Relaxed crystal structures

CsInF4 (P4/mmm), relaxed in PBE:
{"group": "P4/mmm", "cell": {"a": 4.249, "c": 6.933}, "sites": [["In", "1a", 0, 0, 0], ["Cs", "1d", 0.5, 0.5, 0.5], ["F", "2f", 0, 0.5, 0], ["F", "2g", 0, 0, 0.2955]]}

Cs2KInF6 (Fm-3m), relaxed in PBE:
{"group": "Fm-3m", "cell": {"a": 9.446}, "sites": [["In", "4a", 0, 0, 0], ["K", "4b", 0.5, 0.5, 0.5], ["Cs", "8c", 0.25, 0.25, 0.25], ["F", "24e", 0.2237, 0, 0]]}

InF3 (Fd-3m), relaxed in PBE:
{"group": "Fd-3m", "origin": 2, "cell": {"a": 11.255}, "sites": [["In", "16c", 0, 0, 0], ["F", "48f", 0.311, 0.125, 0.125]]}

YInF6 (Imma), relaxed in PBE:
{"group": "Imma", "cell": {"a": 8.339, "b": 8.025, "c": 11.59}, "sites": [["In", "4a", 0, 0, 0], ["Y", "4c", 0.25, 0.25, 0.25], ["F", "4e", 0, 0.25, 0.943], ["F", "4e", 0, 0.25, 0.3075], ["F", "16j", 0.1757, 0.0635, 0.1225]]}

NdInF6 (Imma), relaxed in PBE:
{"group": "Imma", "cell": {"a": 8.726, "b": 8.095, "c": 11.907}, "sites": [["In", "4a", 0, 0, 0], ["Nd", "4c", 0.25, 0.25, 0.25], ["F", "4e", 0, 0.25, 0.9481], ["F", "4e", 0, 0.25, 0.311], ["F", "16j", 0.1681, 0.0585, 0.12]]}

SmInF6 (Imma), relaxed in PBE:
{"group": "Imma", "cell": {"a": 8.582, "b": 8.07, "c": 11.791}, "sites": [["In", "4a", 0, 0, 0], ["Sm", "4c", 0.25, 0.25, 0.25], ["F", "4e", 0, 0.25, 0.9463], ["F", "4e", 0, 0.25, 0.31], ["F", "16j", 0.1708, 0.0603, 0.1209]]}

InPF6 (Fm-3m), relaxed in PBE:
{"group": "Fm-3m", "cell": {"a": 8.971}, "sites": [["P", "4a", 0, 0, 0], ["In", "4b", 0.5, 0.5, 0.5], ["F", "24e", 0.1827, 0, 0]]}

KPF6 (Fm-3m), relaxed in PBE:
{"group": "Fm-3m", "cell": {"a": 8.648}, "sites": [["P", "4a", 0, 0, 0], ["K", "4b", 0.5, 0.5, 0.5], ["F", "24e", 0.1892, 0, 0]]}

InTaF6 (P-31c), relaxed in PBE:
{"group": "P-31c", "cell": {"a": 6.487, "c": 11.477}, "sites": [["Ta", "2b", 0, 0, 0], ["In", "2c", "1/3", "2/3", 0.25], ["F", "12i", 0.1805, 0.2752, 0.0968]]}
